Relaxed structures: Fd-3m ScNi2(100) on R-3m CdCl2(0001)

5 cells of ScNi2(100) on 9 of CdCl2(0001), with [001] along [10-10]; the film is strained by +1.1% and −2.7% in the plane and +1.0% along its normal. The learned potential PET-MAD placed the film on the substrate, for up to three pairs of terminations. DFT then relaxed up to 6 Å on each side of the interface, with the rest of the substrate held and the rest of the film rigid, and the same atoms of each slab alone.

The strained slab of Fd-3m ScNi2(100) alone (70 Ni and 35 Sc atoms), relaxed in r2SCAN+rVV10:
105
Lattice="0 6.6513 0 -17.2806 -3.3256 0 0 0 24" pbc="T T F"
Ni -16.927 -2.086 6.535
Ni -15.189 -0.354 6.536
Ni -8.277 -0.354 6.536
Ni -13.471 1.24 6.535
Ni -6.558 1.24 6.535
Ni -11.733 2.971 6.536
Ni -4.821 2.971 6.536
Ni -10.015 4.566 6.535
Ni -3.102 4.566 6.535
Ni -1.365 6.297 6.536
Sc -12.604 -1.221 7.064
Sc -16.06 2.104 7.064
Sc -9.148 2.104 7.064
Sc -2.235 2.104 7.064
Sc -5.691 5.43 7.064
Ni -15.192 -2.043 8.126
Ni -16.926 -0.399 8.126
Ni -10.014 -0.399 8.126
Ni -3.102 -0.399 8.126
Ni -11.736 1.283 8.126
Ni -4.824 1.283 8.126
Ni -13.47 2.927 8.126
Ni -6.558 2.927 8.126
Ni -8.28 4.608 8.126
Ni -1.367 4.608 8.126
Sc -14.331 0.442 8.9
Sc -7.418 0.442 8.9
Sc -0.506 0.442 8.9
Sc -10.875 3.768 8.9
Sc -3.962 3.768 8.9
Ni -13.47 -2.059 9.796
Ni -11.736 -0.383 9.796
Ni -4.824 -0.383 9.796
Ni -16.926 1.266 9.796
Ni -10.014 1.266 9.796
Ni -3.102 1.266 9.796
Ni -15.193 2.943 9.796
Ni -8.28 2.943 9.796
Ni -1.368 2.943 9.796
Ni -6.558 4.592 9.796
Sc -16.059 -1.221 10.674
Sc -9.147 -1.221 10.674
Sc -12.603 2.105 10.674
Sc -5.691 2.105 10.674
Sc -2.235 5.431 10.674
Ni -11.74 -2.05 11.516
Ni -13.467 -0.392 11.516
Ni -6.554 -0.392 11.516
Ni -15.196 1.276 11.516
Ni -8.284 1.276 11.516
Ni -1.372 1.276 11.516
Ni -16.923 2.934 11.516
Ni -10.011 2.934 11.516
Ni -3.098 2.934 11.516
Ni -4.828 4.602 11.516
Sc -10.876 0.441 12.364
Sc -3.964 0.441 12.364
Sc -14.332 3.767 12.364
Sc -7.42 3.767 12.364
Sc -0.507 3.767 12.364
Ni -16.923 -2.044 13.243
Ni -15.196 -0.397 13.243
Ni -8.284 -0.397 13.243
Ni -13.467 1.282 13.243
Ni -6.555 1.282 13.243
Ni -11.74 2.928 13.243
Ni -4.828 2.928 13.243
Ni -10.011 4.607 13.243
Ni -3.099 4.607 13.243
Ni -1.372 6.254 13.243
Sc -12.603 -1.222 14.055
Sc -16.059 2.104 14.055
Sc -9.147 2.104 14.055
Sc -2.235 2.104 14.055
Sc -5.691 5.43 14.055
Ni -15.21 -2.063 14.996
Ni -16.909 -0.377 14.995
Ni -9.996 -0.377 14.995
Ni -3.084 -0.377 14.995
Ni -11.754 1.263 14.996
Ni -4.842 1.263 14.996
Ni -13.453 2.948 14.995
Ni -6.54 2.948 14.995
Ni -8.298 4.589 14.996
Ni -1.386 4.589 14.996
Sc -14.331 0.441 15.706
Sc -7.419 0.441 15.706
Sc -0.506 0.441 15.706
Sc -10.875 3.767 15.706
Sc -3.962 3.767 15.706
Ni -13.465 -1.987 16.641
Ni -11.74 -0.457 16.639
Ni -4.828 -0.457 16.639
Ni -16.921 1.339 16.641
Ni -10.009 1.339 16.641
Ni -3.097 1.339 16.641
Ni -15.196 2.869 16.639
Ni -8.284 2.869 16.639
Ni -1.372 2.869 16.639
Ni -6.553 4.664 16.641
Sc -16.06 -1.223 17.447
Sc -9.148 -1.223 17.447
Sc -12.604 2.102 17.447
Sc -5.692 2.102 17.447
Sc -2.236 5.428 17.447
